Relaxed structures from a DFT study of an adatom of Y on free-standing monolayer 2H-MoS2

They can include metastable forms and reference structures, such as a clean host or a free molecule. Learned potentials proposed many of the starting structures, and made any amorphous part.

A slab (Mo36S72Y, charge +2, net moment 1 μB), relaxed in r2SCAN+rVV10:
109
Lattice="19.0338 0 0 -9.5169 16.4837 0 0 0 19" pbc="T T F"
S 0.004 1.834 7.037
S 3.17 1.836 7.018
S 6.345 1.836 7.006
S 9.52 1.836 7.019
S 12.688 1.831 7.043
S -1.583 4.569 7.031
S 1.589 4.574 7.018
S 4.76 4.58 7.006
S 7.931 4.58 7.007
S 11.101 4.574 7.02
S 14.273 4.569 7.033
S -3.172 7.315 7.014
S 0.003 7.321 7.009
S 3.176 7.324 7.008
S 6.345 7.325 7.008
S 9.514 7.324 7.009
S 12.687 7.321 7.011
S -4.761 10.071 7.004
S -1.583 10.071 7.004
S 1.592 10.072 7.01
S 4.764 10.073 7.021
S 7.926 10.074 7.022
S 11.097 10.073 7.011
S -6.353 12.825 7.013
S -3.172 12.823 7.003
S 0.01 12.825 7.012
S 3.186 12.821 7.035
S 6.344 12.82 7.048
S 9.506 12.822 7.034
S -7.937 15.576 7.03
S -4.76 15.572 7.007
S -1.584 15.573 7.008
S 1.594 15.578 7.033
S 15.863 1.821 7.08
S 4.762 15.569 7.081
S 7.924 15.572 7.081
Mo 0.017 0.021 8.608
Mo 3.181 0.004 8.574
Mo 6.344 0.003 8.563
Mo 9.508 0.004 8.576
Mo 12.67 0.015 8.613
Mo -1.56 2.749 8.609
Mo 1.595 2.752 8.59
Mo 4.762 2.751 8.567
Mo 7.927 2.751 8.568
Mo 11.094 2.752 8.591
Mo 14.256 2.755 8.609
Mo -3.172 5.492 8.583
Mo 0.008 5.498 8.576
Mo 3.178 5.495 8.568
Mo 6.345 5.494 8.564
Mo 9.512 5.495 8.569
Mo 12.683 5.498 8.578
Mo -1.584 8.24 8.564
Mo 1.589 8.239 8.565
Mo 4.76 8.236 8.569
Mo 7.93 8.236 8.57
Mo 11.101 8.24 8.566
Mo 14.274 8.241 8.565
Mo -6.346 10.988 8.564
Mo -3.172 10.989 8.558
Mo 0.002 10.988 8.564
Mo 3.172 10.979 8.579
Mo 6.345 10.978 8.593
Mo 9.517 10.981 8.58
Mo -7.933 13.737 8.582
Mo -4.758 13.738 8.563
Mo -1.586 13.738 8.563
Mo 1.588 13.737 8.582
Mo 4.759 13.713 8.617
Mo 7.932 13.715 8.613
Mo 6.343 16.481 8.64
S 3.192 1.835 10.133
S 6.344 1.833 10.122
S 9.497 1.836 10.135
S -1.571 4.603 10.142
S 1.6 4.593 10.134
S 4.764 4.581 10.124
S 7.926 4.581 10.124
S 11.09 4.593 10.135
S 14.264 4.604 10.146
S -3.171 7.335 10.125
S 0.003 7.334 10.124
S 3.174 7.324 10.124
S 6.345 7.319 10.125
S 9.516 7.324 10.125
S 12.687 7.335 10.126
S -4.756 10.074 10.118
S -1.588 10.074 10.117
S 1.579 10.064 10.125
S 4.753 10.053 10.137
S 7.937 10.053 10.137
S 11.111 10.065 10.126
S -6.336 12.817 10.124
S -3.172 12.819 10.116
S -0.009 12.816 10.124
S 3.151 12.793 10.147
S 9.538 12.796 10.148
S -7.9 15.569 10.141
S -4.748 15.566 10.123
S -1.597 15.566 10.123
S 1.552 15.566 10.144
S 0.026 1.846 10.166
S 12.664 1.85 10.165
S 15.866 1.874 10.192
S 6.348 12.789 10.167
S 4.707 15.541 10.178
S 7.977 15.549 10.188
Y 15.889 0.015 11.997

A slab (Mo36S72Y, charge +2, net moment 1 μB), relaxed in r2SCAN+rVV10:
109
Lattice="19.0338 0 0 -9.5169 16.4837 0 0 0 19" pbc="T T F"
S 6.348 1.827 7.125
S 9.527 1.831 7.129
S 4.761 4.575 7.115
S 7.939 4.576 7.108
S 11.114 4.574 7.134
S -0.006 7.309 7.144
S 3.171 7.327 7.11
S 6.349 7.325 7.1
S 9.525 7.323 7.109
S 12.696 7.319 7.132
S -4.762 10.074 7.135
S -1.591 10.068 7.131
S 1.584 10.075 7.119
S 4.759 10.076 7.111
S 7.936 10.075 7.118
S 11.107 10.075 7.129
S -3.184 12.827 7.137
S 0.002 12.827 7.129
S 3.184 12.834 7.143
S -1.588 15.571 7.132
S 3.174 1.823 7.163
S 12.71 1.836 7.182
S -1.589 4.536 7.224
S 1.583 4.579 7.153
S 14.282 4.56 7.184
S -3.172 7.305 7.155
S -6.364 12.837 7.162
S 6.347 12.826 7.157
S 9.523 12.825 7.168
S -7.979 15.596 7.244
S -4.782 15.576 7.16
S 1.604 15.578 7.152
S 4.792 15.59 7.219
S -0.01 1.826 7.277
S 15.881 1.821 7.29
S 7.931 15.58 7.279
Mo 3.179 0.011 8.748
Mo 6.347 0.003 8.694
Mo 9.514 0.003 8.692
Mo 12.682 0.002 8.742
Mo 1.642 2.781 8.735
Mo 4.778 2.756 8.69
Mo 7.935 2.751 8.675
Mo 11.093 2.752 8.705
Mo 0.009 5.502 8.733
Mo 3.189 5.508 8.681
Mo 6.352 5.497 8.662
Mo 9.516 5.496 8.672
Mo 12.68 5.502 8.707
Mo 15.856 5.499 8.744
Mo -1.585 8.243 8.698
Mo 1.591 8.244 8.678
Mo 4.763 8.24 8.661
Mo 7.933 8.235 8.664
Mo 11.102 8.238 8.678
Mo 14.272 8.243 8.695
Mo -3.174 10.99 8.689
Mo 0 10.989 8.68
Mo 3.173 10.984 8.678
Mo 6.341 10.969 8.684
Mo 9.52 10.97 8.695
Mo 12.687 10.987 8.697
Mo -4.762 13.739 8.709
Mo -1.587 13.738 8.687
Mo 1.585 13.736 8.696
Mo 4.756 13.725 8.732
Mo 7.931 13.676 8.743
Mo 11.097 13.727 8.749
Mo 19.015 0.013 8.845
Mo -1.574 2.761 8.844
Mo 14.243 2.767 8.779
Mo 6.331 16.465 8.841
S 6.364 1.841 10.243
S 9.498 1.835 10.247
S 4.784 4.598 10.233
S 7.93 4.586 10.226
S 3.189 7.341 10.23
S 6.348 7.324 10.218
S 9.51 7.323 10.228
S 12.677 7.341 10.25
S 7.927 10.042 10.236
S -4.757 10.075 10.249
S -1.583 10.081 10.244
S 1.588 10.073 10.234
S 4.753 10.052 10.23
S 11.106 10.053 10.246
S -3.165 12.818 10.25
S -0.005 12.815 10.243
S -1.586 15.567 10.247
S 12.628 1.838 10.296
S 3.239 1.856 10.283
S -1.58 4.648 10.327
S 1.637 4.633 10.273
S 11.079 4.592 10.252
S 14.239 4.629 10.299
S -3.177 7.356 10.268
S 0.015 7.355 10.258
S -6.329 12.802 10.274
S 3.153 12.794 10.257
S 6.321 12.751 10.275
S 9.531 12.753 10.287
S 4.697 15.527 10.325
S -7.899 15.551 10.335
S -4.733 15.566 10.272
S 1.557 15.558 10.265
S 15.766 1.879 10.396
S 0.147 1.963 10.414
S 7.884 15.388 10.411
Y 17.549 0.868 11.9

A slab (Mo36S72Y, charge +2, net moment 1 μB), relaxed in r2SCAN+rVV10:
109
Lattice="19.0338 0 0 -9.5169 16.4837 0 0 0 19" pbc="T T F"
S 6.343 1.834 7.116
S 9.518 1.835 7.1
S 12.693 1.834 7.117
S 4.757 4.582 7.126
S 7.932 4.586 7.109
S 11.104 4.586 7.109
S 14.279 4.581 7.127
S -3.173 7.322 7.134
S 0.001 7.312 7.138
S 3.175 7.322 7.133
S 6.349 7.335 7.131
S 9.518 7.337 7.134
S 12.686 7.334 7.132
S -1.592 10.071 7.131
S 1.593 10.071 7.131
S -3.189 12.823 7.145
S 0.001 12.817 7.12
S 3.191 12.823 7.145
S -1.586 15.565 7.111
S 1.588 15.565 7.112
S 0.001 1.774 7.244
S 3.167 1.835 7.164
S 15.869 1.834 7.166
S -1.581 4.553 7.161
S 1.582 4.553 7.16
S -4.775 10.083 7.154
S 4.777 10.083 7.153
S 7.946 10.088 7.183
S 11.09 10.088 7.184
S -6.38 12.838 7.222
S 6.382 12.838 7.221
S -4.761 15.565 7.155
S 4.763 15.565 7.156
S 9.518 12.841 7.29
S -7.94 15.56 7.277
S 7.941 15.56 7.278
Mo 3.228 0.03 8.738
Mo 6.365 0.006 8.682
Mo 9.518 0.004 8.662
Mo 12.671 0.006 8.684
Mo 15.808 0.03 8.739
Mo 1.599 2.746 8.747
Mo 17.437 2.746 8.748
Mo 4.776 2.759 8.692
Mo 7.937 2.751 8.663
Mo 11.098 2.751 8.664
Mo 14.26 2.758 8.693
Mo 0.001 5.489 8.709
Mo 3.177 5.493 8.695
Mo 6.35 5.495 8.677
Mo 9.518 5.492 8.673
Mo 12.686 5.495 8.678
Mo 15.859 5.493 8.696
Mo -1.586 8.239 8.689
Mo 1.588 8.239 8.688
Mo 4.76 8.237 8.694
Mo 7.93 8.229 8.706
Mo 11.105 8.229 8.707
Mo 14.275 8.237 8.695
Mo -3.17 10.988 8.698
Mo 0.001 10.988 8.681
Mo 3.172 10.988 8.698
Mo 6.344 10.981 8.743
Mo 12.692 10.981 8.744
Mo -4.747 13.739 8.733
Mo -1.581 13.739 8.679
Mo 1.583 13.739 8.679
Mo 4.748 13.739 8.733
Mo 9.518 10.951 8.78
Mo -7.909 13.736 8.843
Mo 7.911 13.736 8.842
Mo 9.518 16.459 8.844
S 6.374 1.843 10.234
S 9.518 1.835 10.219
S 12.661 1.843 10.236
S 4.777 4.59 10.244
S 7.937 4.573 10.227
S 11.098 4.573 10.227
S 14.259 4.59 10.245
S -3.17 7.325 10.249
S 3.172 7.325 10.248
S 6.339 7.306 10.248
S 12.696 7.307 10.249
S -1.578 10.071 10.245
S 1.58 10.071 10.244
S 0.001 12.821 10.235
S -1.564 15.574 10.231
S 1.566 15.573 10.231
S 0.001 1.866 10.334
S 3.226 1.876 10.284
S 15.81 1.876 10.285
S -1.595 4.6 10.273
S 1.597 4.6 10.272
S 0.001 7.332 10.25
S 9.518 7.297 10.252
S 7.906 10.016 10.298
S 11.129 10.016 10.298
S -4.735 10.053 10.268
S 4.736 10.053 10.267
S -6.279 12.789 10.326
S -3.14 12.817 10.258
S 3.141 12.817 10.258
S 6.281 12.788 10.326
S -4.685 15.583 10.274
S 4.687 15.582 10.275
S 9.517 12.714 10.396
S -7.745 15.623 10.413
S 7.748 15.622 10.412
Y 9.517 14.765 11.9

A slab (Mo36S72Y, net moment 1 μB), relaxed in r2SCAN+rVV10:
109
Lattice="19.0338 0 0 -9.5169 16.4837 0 0 0 19" pbc="T T F"
S 6.345 7.326 7.148
S 3.17 1.823 7.206
S 6.346 1.822 7.17
S 9.525 1.822 7.175
S 12.706 1.822 7.221
S 1.577 4.578 7.203
S 4.757 4.574 7.159
S 7.936 4.572 7.153
S 11.115 4.571 7.172
S 14.29 4.568 7.221
S -3.168 7.309 7.2
S -0.009 7.309 7.195
S 3.166 7.328 7.162
S 9.525 7.324 7.154
S 12.701 7.323 7.176
S -4.758 10.076 7.182
S -1.589 10.069 7.184
S 1.582 10.075 7.174
S 4.754 10.079 7.164
S 7.933 10.077 7.162
S 11.111 10.077 7.172
S -6.361 12.838 7.2
S -3.181 12.825 7.188
S 0.002 12.824 7.185
S 3.183 12.836 7.197
S 6.342 12.83 7.208
S 9.522 12.827 7.21
S -4.783 15.572 7.199
S -1.589 15.565 7.182
S 1.603 15.571 7.201
S 0.004 1.839 7.301
S 15.886 1.815 7.342
S -1.59 4.52 7.28
S -8.004 15.607 7.288
S 4.806 15.598 7.281
S 7.925 15.565 7.31
Mo 7.934 2.746 8.718
Mo 11.094 2.748 8.743
Mo 4.776 2.753 8.732
Mo 3.186 5.506 8.727
Mo 6.35 5.495 8.705
Mo 9.517 5.494 8.712
Mo 12.683 5.501 8.743
Mo -4.757 8.246 8.741
Mo -1.586 8.244 8.749
Mo 1.587 8.244 8.731
Mo 4.76 8.241 8.71
Mo 7.932 8.236 8.707
Mo 11.105 8.239 8.719
Mo -6.343 10.991 8.74
Mo -3.174 10.99 8.739
Mo -0.002 10.989 8.735
Mo 3.17 10.986 8.732
Mo 6.342 10.971 8.73
Mo 9.519 10.97 8.735
Mo -1.588 13.736 8.739
Mo -3.174 16.481 8.739
Mo -0.004 16.479 8.741
Mo 3.181 0.011 8.779
Mo 12.674 0 8.789
Mo 1.642 2.778 8.783
Mo 14.234 2.771 8.803
Mo 0.009 5.503 8.779
Mo 15.852 5.507 8.787
Mo -4.763 13.739 8.753
Mo 1.584 13.734 8.75
Mo 4.755 13.723 8.783
Mo 7.934 13.674 8.788
Mo 11.098 13.721 8.782
Mo 18.955 0.053 8.858
Mo -1.547 2.719 8.881
Mo 6.379 16.465 8.887
S 3.238 1.846 10.322
S 6.361 1.837 10.284
S 9.501 1.834 10.288
S 12.631 1.838 10.334
S 1.632 4.63 10.319
S 4.781 4.593 10.277
S 7.931 4.583 10.265
S 11.083 4.589 10.287
S 14.24 4.626 10.334
S 3.187 7.337 10.277
S 6.349 7.322 10.26
S 9.513 7.322 10.266
S 12.679 7.338 10.289
S -3.176 7.355 10.318
S 0.009 7.35 10.309
S 7.929 10.045 10.28
S -4.759 10.076 10.296
S -1.586 10.08 10.296
S 1.587 10.071 10.287
S 4.755 10.054 10.278
S 11.107 10.055 10.286
S -6.333 12.809 10.317
S -3.17 12.819 10.298
S -0.007 12.815 10.296
S 3.155 12.798 10.311
S 6.323 12.754 10.322
S 9.538 12.755 10.326
S -7.937 15.572 10.34
S -4.744 15.564 10.315
S -1.59 15.566 10.296
S 1.558 15.556 10.318
S -1.58 4.618 10.359
S 4.722 15.54 10.364
S 15.694 1.923 10.548
S 0.192 1.984 10.539
S 7.888 15.326 10.549
Y 17.496 0.892 11.852

A slab (Mo36S72Y, net moment 3 μB), relaxed in r2SCAN+rVV10:
109
Lattice="19.0338 0 0 -9.5169 16.4837 0 0 0 19" pbc="T T F"
S 0.001 1.822 7.035
S 3.179 1.834 6.995
S 6.344 1.833 6.999
S 9.517 1.832 6.994
S 12.691 1.833 6.999
S 15.857 1.835 6.995
S -1.586 4.579 7.003
S 1.588 4.579 7.003
S 4.76 4.576 6.999
S 7.932 4.579 6.993
S 11.103 4.579 6.993
S 14.275 4.576 6.999
S -3.171 7.326 6.996
S 0.001 7.322 7.001
S 3.172 7.326 6.996
S 6.346 7.326 6.994
S 9.517 7.326 6.993
S 12.689 7.326 6.994
S -4.757 10.073 6.996
S -1.585 10.073 6.996
S 1.587 10.073 6.996
S 4.759 10.073 6.996
S 7.934 10.074 7
S 11.101 10.074 6.999
S -6.344 12.82 7.003
S -3.175 12.822 7
S 0.001 12.82 6.996
S 3.176 12.822 7.001
S 6.346 12.82 7.004
S 9.517 12.814 6.996
S -7.938 15.572 7.035
S -4.757 15.569 7.003
S -1.585 15.567 6.996
S 1.586 15.567 6.996
S 4.758 15.568 7.003
S 7.939 15.572 7.035
Mo 9.517 5.494 8.549
Mo 0 0 8.599
Mo 3.188 0.021 8.563
Mo 6.351 0.001 8.554
Mo 9.517 0.001 8.551
Mo 12.684 0.001 8.554
Mo 15.846 0.02 8.562
Mo 1.613 2.749 8.562
Mo 4.76 2.747 8.56
Mo 7.934 2.749 8.551
Mo 11.101 2.749 8.551
Mo 14.275 2.747 8.56
Mo 17.423 2.75 8.563
Mo -3.175 5.499 8.554
Mo 0.001 5.493 8.561
Mo 3.176 5.499 8.554
Mo 6.348 5.495 8.551
Mo 12.687 5.495 8.551
Mo -4.759 8.241 8.551
Mo -1.585 8.243 8.553
Mo 1.587 8.243 8.553
Mo 4.76 8.241 8.551
Mo 7.932 8.239 8.551
Mo 11.103 8.239 8.551
Mo -6.342 10.984 8.554
Mo -3.17 10.988 8.553
Mo 0.001 10.989 8.552
Mo 3.172 10.988 8.553
Mo 6.343 10.984 8.555
Mo 9.517 10.988 8.56
Mo -4.759 13.737 8.561
Mo -1.584 13.735 8.553
Mo 1.585 13.735 8.553
Mo 4.76 13.737 8.561
Mo 7.943 13.713 8.563
Mo 11.093 13.713 8.563
S 3.184 1.838 10.136
S 6.353 1.833 10.111
S 9.518 1.833 10.107
S 12.682 1.833 10.11
S 15.851 1.837 10.135
S -1.596 4.59 10.116
S 1.597 4.59 10.116
S 4.764 4.584 10.111
S 7.934 4.58 10.106
S 11.101 4.58 10.106
S 14.27 4.584 10.11
S -3.173 7.329 10.109
S 0.001 7.329 10.11
S 3.175 7.329 10.109
S 6.346 7.325 10.107
S 9.518 7.323 10.107
S 12.689 7.325 10.107
S -4.755 10.07 10.109
S -1.584 10.074 10.11
S 1.586 10.074 10.11
S 4.757 10.07 10.109
S 7.929 10.066 10.111
S 11.106 10.066 10.111
S -6.339 12.806 10.116
S -3.169 12.819 10.11
S 0.001 12.819 10.11
S 3.17 12.819 10.11
S 6.34 12.806 10.116
S 9.518 12.808 10.136
S -4.743 15.571 10.116
S -1.581 15.567 10.109
S 1.583 15.567 10.108
S 4.744 15.571 10.116
S 0 1.859 10.172
S -7.906 15.554 10.17
S 7.907 15.554 10.169
Y 0.001 -0.001 12.007

A slab (Mo36S72Y, net moment 1 μB), relaxed in r2SCAN+rVV10:
109
Lattice="19.0338 0 0 -9.5169 16.4837 0 0 0 19" pbc="T T F"
S 3.176 1.839 7.018
S 6.343 1.836 7.013
S 9.515 1.834 7.004
S 12.685 1.833 7.01
S 15.854 1.836 7.014
S -1.589 4.579 7.018
S 1.59 4.573 7.028
S 4.759 4.58 7.018
S 7.928 4.581 7.007
S 11.1 4.581 7.003
S 14.272 4.581 7.01
S -3.171 7.327 7.005
S 0.003 7.322 7.014
S 3.173 7.325 7.014
S 6.345 7.326 7.011
S 9.514 7.327 7.007
S 12.685 7.326 7.004
S -4.757 10.072 7.004
S -1.584 10.071 7.004
S 1.59 10.071 7.009
S 4.76 10.073 7.013
S 7.93 10.072 7.018
S 11.098 10.073 7.013
S -6.341 12.814 7.01
S -3.171 12.82 7.006
S 0.003 12.82 7.004
S 3.177 12.82 7.014
S 6.352 12.82 7.028
S 9.512 12.814 7.018
S -7.931 15.568 7.048
S -4.751 15.568 7.01
S -1.584 15.568 7.003
S 1.585 15.566 7.005
S 4.756 15.569 7.018
S 0.001 1.827 7.058
S 7.935 15.569 7.058
Mo 3.2 0.016 8.572
Mo 6.354 -0.001 8.563
Mo 9.517 0.002 8.559
Mo 12.68 0 8.564
Mo 15.833 0.021 8.578
Mo 1.614 2.747 8.594
Mo 4.76 2.75 8.577
Mo 7.934 2.751 8.562
Mo 11.097 2.752 8.56
Mo 14.267 2.752 8.569
Mo 17.415 2.76 8.579
Mo -3.177 5.503 8.564
Mo -0.003 5.496 8.575
Mo 3.178 5.5 8.574
Mo 6.348 5.497 8.567
Mo 9.516 5.495 8.561
Mo 12.682 5.497 8.56
Mo -1.585 8.243 8.562
Mo 1.587 8.243 8.567
Mo 4.761 8.24 8.568
Mo 7.93 8.238 8.567
Mo 11.102 8.237 8.562
Mo 14.274 8.241 8.559
Mo -6.339 10.982 8.563
Mo -3.169 10.987 8.559
Mo 0.001 10.988 8.56
Mo 3.171 10.988 8.566
Mo 6.342 10.982 8.574
Mo 9.515 10.986 8.577
Mo -4.754 13.733 8.565
Mo -1.583 13.735 8.559
Mo 1.585 13.735 8.562
Mo 4.756 13.738 8.575
Mo 7.944 13.712 8.594
Mo 11.103 13.705 8.572
Mo -9.509 16.479 8.609
S 3.192 1.83 10.147
S 6.357 1.831 10.12
S 9.517 1.833 10.115
S 12.674 1.835 10.117
S 15.835 1.847 10.14
S -1.601 4.597 10.128
S 1.595 4.594 10.131
S 4.767 4.586 10.127
S 7.934 4.579 10.119
S 11.1 4.58 10.115
S 14.265 4.59 10.117
S -3.175 7.333 10.117
S -0.002 7.333 10.121
S 3.173 7.332 10.124
S 6.346 7.325 10.123
S 9.518 7.323 10.119
S 12.688 7.325 10.115
S -4.753 10.069 10.115
S -1.585 10.074 10.115
S 1.584 10.075 10.12
S 4.754 10.07 10.124
S 7.928 10.062 10.128
S 11.11 10.063 10.12
S -6.33 12.8 10.123
S -3.165 12.816 10.113
S 0 12.82 10.115
S 3.165 12.819 10.121
S 6.335 12.805 10.132
S 9.528 12.805 10.147
S -4.734 15.565 10.123
S -1.579 15.565 10.115
S 1.579 15.567 10.116
S 4.735 15.571 10.128
S -0.005 1.87 10.157
S -7.883 15.54 10.162
S 7.894 15.553 10.157
Y -9.454 16.446 11.997

A slab (Mo36S72Y, net moment 1 μB), relaxed in r2SCAN+rVV10:
109
Lattice="19.0338 0 0 -9.5169 16.4837 0 0 0 19" pbc="T T F"
S 0.028 1.847 7.097
S 3.192 1.839 7.113
S 6.366 1.838 7.134
S -1.585 4.593 7.121
S 1.603 4.592 7.113
S 4.78 4.591 7.127
S -3.184 7.319 7.136
S 0.001 7.335 7.117
S 3.189 7.342 7.133
S -4.771 10.066 7.138
S -1.593 10.072 7.128
S 1.588 10.081 7.141
S -6.356 12.814 7.136
S -3.176 12.815 7.128
S -7.918 15.562 7.122
S -4.749 15.564 7.118
S -1.579 15.566 7.141
S 9.543 1.833 7.18
S 15.855 1.853 7.169
S 7.948 4.582 7.156
S 11.112 4.556 7.188
S 14.262 4.556 7.177
S 6.357 7.339 7.156
S 9.517 7.326 7.168
S 12.68 7.315 7.161
S 4.774 10.095 7.18
S 7.915 10.093 7.188
S 11.089 10.071 7.16
S 0.004 12.823 7.153
S 3.187 12.841 7.224
S 9.491 12.82 7.176
S 1.61 15.57 7.225
S 7.948 15.552 7.168
S 12.695 1.781 7.251
S 6.304 12.851 7.251
S 4.76 15.569 7.345
Mo 0.036 0.042 8.667
Mo 3.189 0.004 8.67
Mo 6.341 -0.001 8.684
Mo 15.94 0.043 8.706
Mo 7.935 2.75 8.712
Mo -1.531 2.757 8.666
Mo 1.607 2.759 8.67
Mo 4.77 2.754 8.678
Mo -3.169 5.494 8.698
Mo 0.012 5.506 8.669
Mo 3.184 5.501 8.678
Mo 6.352 5.499 8.702
Mo 9.52 5.495 8.726
Mo 12.691 5.497 8.732
Mo -1.589 8.239 8.681
Mo 1.583 8.239 8.684
Mo 4.763 8.245 8.711
Mo 7.933 8.245 8.726
Mo 11.104 8.242 8.72
Mo 14.273 8.24 8.701
Mo -3.181 10.984 8.686
Mo -0.014 10.98 8.695
Mo 3.155 10.968 8.727
Mo 9.52 10.989 8.731
Mo 12.687 10.988 8.701
Mo -7.929 13.739 8.698
Mo -4.762 13.735 8.681
Mo -1.601 13.728 8.695
Mo -0.027 16.479 8.728
Mo 11.106 2.74 8.768
Mo 14.277 2.751 8.76
Mo 6.34 10.996 8.768
Mo 1.553 13.717 8.756
Mo 7.936 13.737 8.759
Mo 4.705 13.719 8.866
Mo 3.13 16.447 8.867
S 3.186 1.837 10.226
S 6.336 1.829 10.245
S 0.04 1.855 10.241
S -1.554 4.586 10.23
S 1.598 4.588 10.225
S 4.758 4.579 10.241
S -3.164 7.327 10.248
S -0.001 7.323 10.234
S 3.166 7.319 10.244
S -1.601 10.062 10.242
S -6.339 12.827 10.248
S -3.189 12.813 10.243
S -7.907 15.591 10.231
S -4.761 15.568 10.235
S 9.491 1.828 10.292
S 15.916 1.872 10.297
S 7.924 4.58 10.269
S 11.101 4.593 10.297
S 14.289 4.604 10.283
S 6.342 7.32 10.268
S 9.52 7.328 10.279
S 12.696 7.338 10.274
S 1.556 10.045 10.258
S -4.757 10.074 10.253
S 4.743 10.053 10.291
S 7.943 10.065 10.296
S 11.117 10.074 10.274
S 3.087 12.731 10.33
S -0.05 12.791 10.274
S 9.546 12.819 10.283
S 1.465 15.539 10.33
S -1.626 15.556 10.259
S 7.994 15.594 10.297
S 12.692 1.851 10.352
S 6.364 12.815 10.35
S 4.278 15.292 10.748
Y 6.162 16.379 11.903

A slab (Mo36S72Y, charge +1, net moment 2 μB), relaxed in r2SCAN+rVV10:
109
Lattice="19.0338 0 0 -9.5169 16.4837 0 0 0 19" pbc="T T F"
S 6.342 1.826 7.148
S 9.52 1.826 7.148
S 4.754 4.576 7.144
S 7.931 4.576 7.13
S 11.108 4.576 7.144
S 3.166 7.327 7.147
S 6.343 7.327 7.129
S 9.52 7.327 7.13
S 12.696 7.326 7.148
S 4.755 10.078 7.148
S 7.931 10.079 7.145
S 11.107 10.078 7.148
S 3.166 1.824 7.19
S 12.696 1.824 7.191
S 1.577 4.577 7.19
S 14.285 4.577 7.191
S -3.166 7.307 7.179
S -0.005 7.307 7.179
S -4.757 10.074 7.157
S -1.586 10.067 7.162
S 1.585 10.074 7.156
S -6.358 12.835 7.179
S -3.178 12.824 7.162
S 0.006 12.824 7.162
S 3.186 12.835 7.179
S 6.342 12.83 7.191
S 9.52 12.83 7.191
S -4.778 15.572 7.179
S -1.586 15.566 7.156
S 1.606 15.572 7.179
S -0.014 1.823 7.312
S 15.875 1.823 7.312
S -1.586 4.525 7.261
S -7.977 15.595 7.262
S 4.805 15.595 7.262
S 7.931 15.583 7.312
Mo 6.347 0 8.715
Mo 9.515 0 8.715
Mo 7.931 2.749 8.695
Mo 4.775 2.752 8.715
Mo 11.087 2.753 8.715
Mo 3.185 5.505 8.715
Mo 6.349 5.497 8.688
Mo 9.513 5.497 8.688
Mo 12.677 5.505 8.715
Mo -4.76 8.243 8.716
Mo -1.586 8.242 8.729
Mo 1.588 8.243 8.715
Mo 4.76 8.241 8.695
Mo 7.931 8.237 8.688
Mo 11.102 8.241 8.695
Mo -6.344 10.986 8.716
Mo -3.172 10.989 8.715
Mo 0.001 10.989 8.714
Mo 3.172 10.986 8.715
Mo 6.342 10.972 8.715
Mo 9.521 10.972 8.715
Mo -4.758 13.736 8.729
Mo -1.586 13.736 8.715
Mo 1.586 13.736 8.729
Mo 3.183 0.004 8.766
Mo 12.679 0.004 8.766
Mo 1.637 2.776 8.768
Mo 14.225 2.776 8.769
Mo 0.009 5.502 8.766
Mo 15.853 5.502 8.766
Mo 4.757 13.725 8.766
Mo 7.931 13.678 8.769
Mo 11.106 13.725 8.767
Mo 15.871 0.005 8.873
Mo 19.025 0.005 8.873
Mo 17.448 2.736 8.873
S 7.931 4.584 10.245
S 6.35 7.323 10.245
S 9.512 7.323 10.245
S 3.237 1.847 10.307
S 6.363 1.838 10.264
S 9.499 1.838 10.264
S 12.624 1.847 10.307
S 1.632 4.627 10.306
S 4.783 4.592 10.261
S 11.079 4.593 10.261
S 14.23 4.627 10.307
S 3.187 7.338 10.263
S 12.675 7.338 10.264
S -3.18 7.352 10.293
S 0.009 7.352 10.293
S 7.931 10.045 10.261
S -4.758 10.073 10.271
S -1.586 10.08 10.274
S 1.587 10.073 10.27
S 4.755 10.054 10.264
S 11.107 10.054 10.264
S -6.325 12.8 10.293
S -3.166 12.817 10.274
S -0.006 12.817 10.274
S 3.154 12.8 10.293
S 6.325 12.756 10.307
S 9.537 12.756 10.307
S -4.731 15.562 10.293
S -1.586 15.568 10.271
S 1.559 15.562 10.293
S -1.586 4.632 10.35
S -7.884 15.541 10.351
S 4.713 15.541 10.35
S 0.169 1.929 10.476
S 15.693 1.929 10.476
S 7.931 15.372 10.476
Y 17.448 0.915 11.871
